Relaxed surfaces of CsS22Sc20 (Pmm2)

Miller indices refer to the conventional cell with roughly a = 3.7 Å, b = 36.2 Å, c = 6.3 Å. A slab's termination, or an adsorbate's site, needn't be the most stable one. Unless it was free, the lattice is the bulk crystal's, which may come from another functional.

A (102) slab (5 Cs, 110 S and 100 Sc atoms), relaxed in r2SCAN+rVV10 with the first 76 atoms held:
215
Lattice="9.6209 0 0 0 36.5114 0 0 0 29.1122" pbc="T T F"
Sc 6.177 4.067 12.599
S 6.172 8.798 12.594
S 6.172 15.098 12.594
S 6.172 21.413 12.594
S 6.172 27.713 12.594
Sc 6.177 32.445 12.599
Cs 4.074 0 12.949
S 4.108 5.685 12.988
S 4.107 11.952 12.988
S 4.107 18.256 12.987
S 4.107 24.559 12.988
S 4.108 30.826 12.988
S 2.037 2.724 13.376
Sc 2.045 7.187 13.385
Sc 2.045 10.372 13.385
Sc 2.045 13.52 13.385
Sc 2.045 16.678 13.385
Sc 2.045 19.834 13.385
Sc 2.045 22.992 13.385
Sc 2.045 26.14 13.385
Sc 2.045 29.325 13.385
S 2.037 33.788 13.376
Sc 9.595 4.086 13.772
S 9.605 8.797 13.784
S 9.605 15.098 13.784
S 9.605 21.413 13.784
S 9.605 27.714 13.784
Sc 9.595 32.426 13.772
S 7.539 5.689 14.177
S 7.539 11.952 14.177
S 7.539 18.256 14.177
S 7.539 24.559 14.177
S 7.539 30.822 14.177
S 5.48 2.706 14.578
Sc 5.477 7.185 14.575
Sc 5.478 10.372 14.576
Sc 5.478 13.519 14.576
Sc 5.478 16.678 14.576
Sc 5.478 19.833 14.576
Sc 5.478 22.992 14.576
Sc 5.478 26.139 14.576
Sc 5.477 29.326 14.575
S 5.48 33.806 14.578
Sc 3.42 4.067 14.978
S 3.415 8.798 14.973
S 3.415 15.098 14.973
S 3.415 21.413 14.973
S 3.415 27.713 14.973
Sc 3.42 32.445 14.978
Cs 1.317 0 15.328
S 1.351 5.685 15.368
S 1.35 11.952 15.367
S 1.35 18.256 15.367
S 1.35 24.559 15.367
S 1.351 30.826 15.368
S 8.901 2.724 15.756
Sc 8.909 7.187 15.765
Sc 8.909 10.372 15.765
Sc 8.909 13.52 15.764
Sc 8.909 16.678 15.764
Sc 8.909 19.834 15.764
Sc 8.909 22.992 15.764
Sc 8.909 26.14 15.765
Sc 8.909 29.325 15.765
S 8.901 33.788 15.756
Sc 6.838 4.086 16.151
S 6.848 8.797 16.163
S 6.848 15.098 16.163
S 6.848 21.413 16.163
S 6.848 27.714 16.163
Sc 6.838 32.426 16.151
S 4.782 5.689 16.556
S 4.782 11.952 16.556
S 4.782 18.256 16.556
S 4.782 24.559 16.556
S 4.782 30.822 16.556
Cs 0.498 0 7.931
S 7.398 3.043 8.308
S 7.398 33.469 8.308
Sc 5.515 4.247 9.218
Sc 5.515 32.264 9.218
S 3.497 5.822 9.297
S 3.497 30.689 9.297
S 3.35 11.936 9.446
S 3.35 24.575 9.446
S 1.31 2.902 9.545
S 3.349 18.256 9.451
S 1.31 33.609 9.545
Sc 1.535 7.209 10.06
Sc 1.468 10.346 10.1
Sc 1.468 13.536 10.093
Sc 1.466 16.663 10.096
Sc 1.466 19.849 10.096
Sc 1.468 22.975 10.093
Sc 1.468 26.165 10.1
Sc 1.535 29.303 10.06
Cs 6.92 0 10.24
Sc 8.816 3.891 10.165
S 9.117 8.775 10.179
S 9.089 15.099 10.164
S 9.089 21.413 10.164
S 9.117 27.736 10.179
Sc 8.816 32.621 10.165
S 6.895 5.74 10.572
S 6.804 11.94 10.613
S 6.802 18.256 10.618
S 6.804 24.571 10.613
S 6.895 30.771 10.572
S 4.765 2.709 10.916
S 4.765 33.802 10.916
Sc 4.781 10.443 11.047
Sc 4.776 13.448 11.038
Sc 4.776 16.75 11.041
Sc 4.776 19.761 11.041
Sc 4.776 23.063 11.038
Sc 4.781 26.068 11.047
Sc 4.782 7.128 11.091
Sc 4.782 29.383 11.091
Sc 2.636 4.042 11.258
Sc 2.636 32.469 11.258
S 2.817 8.796 11.51
S 2.813 15.099 11.498
S 2.813 21.412 11.498
S 2.817 27.716 11.51
S 0.644 5.637 11.754
S 0.644 30.875 11.754
S 0.66 11.949 11.861
S 0.659 18.256 11.864
S 0.66 24.563 11.861
Sc 8.279 7.211 12.133
Sc 8.228 10.359 12.078
Sc 8.217 13.525 12.08
Sc 8.221 16.671 12.083
Sc 8.221 19.841 12.083
Sc 8.217 22.987 12.08
Sc 8.228 26.152 12.078
Sc 8.279 29.3 12.133
S 8.206 2.652 12.177
S 8.206 33.859 12.177
Sc 2.744 7.177 16.946
Sc 2.708 10.388 16.927
Sc 2.714 13.516 16.939
Sc 2.71 16.683 16.929
Sc 2.71 19.828 16.929
Sc 2.714 22.996 16.939
Sc 2.708 26.124 16.927
Sc 2.744 29.334 16.946
S 2.691 2.743 17.054
S 2.691 33.769 17.054
S 0.682 8.801 17.284
S 0.665 15.098 17.306
S 0.665 21.413 17.306
S 0.682 27.71 17.284
Sc 0.587 3.99 17.544
Sc 0.587 32.522 17.544
S 8.208 5.72 17.746
S 8.208 30.792 17.746
S 8.232 11.952 17.763
S 8.225 18.256 17.76
S 8.232 24.559 17.763
Cs 8.145 0 18.23
S 6.01 2.722 18.206
Sc 6.162 7.193 18.234
Sc 6.184 10.381 18.246
Sc 6.184 26.13 18.246
Sc 6.162 29.319 18.234
S 6.01 33.789 18.206
Sc 6.175 13.517 18.252
Sc 6.175 16.685 18.252
Sc 6.175 19.826 18.252
Sc 6.175 22.994 18.252
Sc 4.068 4.286 18.44
S 4.114 8.812 18.441
S 4.114 27.699 18.441
Sc 4.068 32.225 18.44
S 4.108 15.103 18.454
S 4.108 21.408 18.454
S 1.968 11.95 18.846
S 1.962 18.256 18.832
S 1.968 24.562 18.846
S 1.974 5.675 18.985
S 1.974 30.836 18.985
Sc 0.051 7.302 19.224
Sc 0.051 29.209 19.224
Sc 0.016 10.283 19.272
Sc 0.003 13.604 19.275
Sc 0.005 16.6 19.272
Sc 0.005 19.911 19.272
Sc 0.003 22.908 19.275
Sc 0.016 26.228 19.272
Sc 7.352 4.196 19.527
Sc 7.352 32.315 19.527
S 9.421 3.021 19.692
S 7.612 8.801 19.684
S 7.597 15.103 19.713
S 7.597 21.409 19.713
S 7.612 27.71 19.684
S 9.421 33.49 19.692
Sc 3.392 7.196 20.232
Sc 3.32 10.366 20.226
S 5.313 11.948 20.171
Sc 3.317 13.521 20.234
Sc 3.311 16.689 20.229
S 5.307 18.256 20.17
Sc 3.311 19.822 20.229
Sc 3.317 22.991 20.234
S 5.313 24.563 20.171
Sc 3.32 26.145 20.226
Sc 3.392 29.315 20.232
S 5.406 5.686 20.28
S 5.406 30.825 20.28
S 1.452 8.774 20.859
S 1.427 15.1 20.872
S 1.427 21.411 20.872
S 1.452 27.738 20.859

A (112) slab (5 Cs, 110 S and 100 Sc atoms), relaxed in r2SCAN+rVV10 with the first 98 atoms held:
215
Lattice="9.6209 0 0 2.7569 36.5888 0 0 0 30.2839" pbc="T T F"
Sc 4.128 13.542 12.463
S 2.065 8.805 12.553
S 8.255 27.758 12.597
S 10.308 33.845 12.584
S 9.622 5.673 12.744
Sc 4.127 16.694 12.669
S 6.189 24.585 12.783
S 7.551 2.693 12.939
Sc 4.127 19.843 12.874
Sc 8.244 32.461 12.891
S 2.065 15.092 12.963
Sc 4.128 22.995 13.079
Sc 7.559 7.145 13.238
S 9.621 11.927 13.151
S 6.189 30.834 13.191
Sc 4.128 26.135 13.284
Sc 5.487 4.026 13.422
Sc 7.559 10.324 13.445
S 2.065 21.394 13.373
Sc 4.127 29.316 13.491
Sc 7.559 13.465 13.649
S 9.621 18.217 13.561
S 5.498 8.727 13.741
S 11.686 27.68 13.783
S 4.13 33.786 13.785
S 3.432 5.6 13.931
Sc 7.559 16.616 13.855
S 9.621 24.507 13.971
S 1.373 2.596 14.137
Sc 7.559 19.766 14.06
Sc 11.691 32.401 14.096
S 5.498 15.014 14.15
S 3.432 11.849 14.338
Sc 7.559 22.917 14.265
Sc 1.37 7.067 14.426
S 9.622 30.761 14.379
Sc 7.559 26.059 14.47
Sc 8.934 3.929 14.625
Sc 1.371 10.247 14.633
S 5.498 21.316 14.561
S 3.432 18.14 14.748
Sc 7.559 29.237 14.678
Cs 9.587 36.437 14.709
Sc 1.371 13.387 14.838
S 8.929 8.651 14.927
Sc 1.371 16.539 15.043
S 5.498 27.604 14.971
S 7.551 33.691 14.959
S 6.865 5.518 15.119
Sc 10.991 19.688 15.248
S 3.432 24.43 15.158
S 4.794 2.538 15.313
S 8.929 14.937 15.337
Sc 5.487 32.306 15.265
S 6.864 11.772 15.525
Sc 10.992 22.84 15.454
Sc 4.802 6.991 15.612
S 3.432 30.679 15.565
S 8.929 21.239 15.748
Sc 10.991 25.981 15.658
Sc 2.731 3.871 15.797
Sc 4.802 10.169 15.819
S 6.864 18.062 15.935
Sc 10.991 29.161 15.865
Sc 4.802 13.31 16.024
S 2.741 8.572 16.115
Sc 4.802 16.462 16.229
S 8.929 27.525 16.157
S 10.994 33.631 16.159
S 0.675 5.445 16.305
S 6.864 24.352 16.345
Sc 4.802 19.611 16.435
S 8.237 2.442 16.511
S 2.741 14.86 16.524
Sc 8.934 32.247 16.47
Sc 4.802 22.763 16.64
S 10.296 11.695 16.712
Sc 8.234 6.912 16.8
Sc 4.802 25.904 16.845
S 6.865 30.606 16.754
S 2.741 21.162 16.935
Sc 6.177 3.774 16.999
Sc 8.235 10.092 17.007
S 10.296 17.985 17.122
Sc 4.802 29.082 17.052
Cs 6.83 36.282 17.084
Sc 8.235 13.232 17.212
S 6.172 8.496 17.302
S 2.741 27.449 17.345
S 4.794 33.536 17.333
Sc 8.235 16.385 17.417
S 4.108 5.364 17.493
S 10.296 24.275 17.532
Sc 8.235 19.533 17.623
Sc 2.731 32.152 17.64
S 2.037 2.383 17.687
S 6.172 14.782 17.711
Sc 8.235 22.686 17.828
S 3.331 3.536 7.868
Sc 1.414 4.533 8.86
S 8.989 6.072 9.075
S 6.771 3.054 9.194
Cs 4.378 0.21 9.339
S 8.861 12.151 9.623
Sc 4.71 4.133 9.814
Sc 7.035 7.403 9.918
S 3.31 33.587 9.882
S 8.859 18.443 10.044
S 5 8.951 10.147
Sc 6.975 10.522 10.165
S 2.764 5.922 10.364
Sc 6.965 13.7 10.378
S 8.86 24.751 10.433
S 0.689 2.9 10.46
S 4.966 15.248 10.595
Sc 6.963 16.814 10.585
S 9.017 30.84 10.685
Sc 11.026 32.426 10.743
S 2.709 12.084 10.81
Sc 6.966 19.991 10.789
Sc 8.133 4.098 10.884
Sc 0.659 7.252 10.956
S 4.967 21.541 11.002
Sc 6.978 23.093 10.951
Sc 10.299 10.555 11.118
Sc 6.92 26.295 11.117
S 2.717 18.367 11.247
S 6.887 33.698 11.196
Sc 10.295 13.547 11.306
Sc 6.993 29.451 11.315
S 4.958 27.86 11.405
S 6.163 5.719 11.508
S 8.328 8.883 11.469
Sc 10.299 16.845 11.525
S 4.079 2.733 11.734
Sc 10.3 19.842 11.717
S 2.712 24.673 11.657
Sc 4.761 32.699 11.681
S 8.329 15.165 11.868
Sc 10.298 23.147 11.929
Sc 4.17 7.266 11.999
S 6.176 11.993 12.039
S 2.778 30.845 11.993
Cs 3.071 36.536 12.011
Sc 4.119 10.398 12.149
Sc 10.285 26.137 12.128
Sc 2.057 4.1 12.282
S 8.33 21.463 12.277
Sc 10.276 29.43 12.391
S 6.177 18.288 12.459
S 4.129 11.61 17.93
S 10.33 30.499 17.903
Sc 8.223 25.812 18.001
Sc 9.612 3.899 18.053
Sc 2.073 6.814 18.077
S 6.183 21.086 18.081
Sc 8.266 29.02 18.237
Sc 2.079 10.007 18.301
S 4.119 17.905 18.331
S 9.639 8.418 18.401
Sc 2.068 13.14 18.513
S 6.2 27.374 18.464
S 8.21 33.429 18.625
S 7.513 5.241 18.714
Sc 2.065 16.305 18.718
S 4.125 24.195 18.74
S 9.624 14.709 18.828
Sc 2.066 19.44 18.922
S 7.484 11.535 19.01
Sc 6.106 32.16 19.036
S 5.394 2.526 19.121
Sc 5.57 6.842 19.092
Sc 2.067 22.603 19.127
S 4.104 30.42 19.126
Sc 3.358 3.736 19.163
S 9.625 21.008 19.235
Sc 2.078 25.73 19.322
Sc 5.525 9.843 19.361
S 7.477 17.835 19.408
Sc 11.677 28.914 19.518
S 3.505 8.324 19.64
Sc 5.514 13.155 19.564
S 9.629 27.281 19.617
Cs 3.79 35.991 19.628
Sc 5.514 16.158 19.753
S 7.483 24.128 19.819
S 11.486 33.36 19.775
Sc 5.519 19.46 19.947
Sc 9.575 31.754 19.883
S 1.319 5.131 19.999
Sc 8.927 6.67 20.064
S 3.486 14.63 20.079
Sc 5.518 22.45 20.144
Sc 8.837 9.857 20.279
S 1.206 11.444 20.325
Sc 5.532 25.763 20.35
S 7.473 30.388 20.373
Sc 8.832 13.009 20.498
S 3.491 20.926 20.48
Sc 5.562 28.741 20.498
Sc 8.827 16.179 20.699
S 10.824 17.748 20.735
S 6.984 8.206 20.811
Sc 8.827 19.308 20.903
S 3.506 27.213 20.858
Sc 3.244 31.829 20.994
Sc 8.831 22.472 21.109
S 10.828 24.045 21.143
S 6.944 14.552 21.243
S 5.267 33.098 21.182
Sc 8.835 25.618 21.298
Sc 8.906 28.786 21.502
S 6.94 20.854 21.643
S 10.926 30.285 21.654
S 6.967 27.168 22.032
